Relaxed crystal structures

BaBi2 (P21/m), relaxed in r2SCAN+rVV10:
{"group": "P2_1/m", "cell": {"a": 5.272, "b": 4.608, "c": 9.49, "beta": 102.69}, "sites": [["Ba", "2e", 0.0828, 0.25, 0.2071], ["Bi", "2e", 0.4547, 0.25, 0.8872], ["Bi", "2e", 0.6813, 0.25, 0.4776]]}

BaAs2 (P21/m), relaxed in r2SCAN+rVV10:
{"group": "P2_1/m", "cell": {"a": 4.818, "b": 3.993, "c": 9.102, "beta": 99.57}, "sites": [["Ba", "2e", 0.0798, 0.25, 0.2226], ["As", "2e", 0.4663, 0.25, 0.9156], ["As", "2e", 0.6506, 0.25, 0.4789]]}

SrAs2 (P21/m), relaxed in r2SCANh:
{"group": "P2_1/m", "cell": {"a": 4.661, "b": 3.822, "c": 8.813, "beta": 98.3}, "sites": [["Sr", "2e", 0.1074, 0.25, 0.226], ["As", "2e", 0.4364, 0.25, 0.9077], ["As", "2e", 0.6637, 0.25, 0.4798]]}
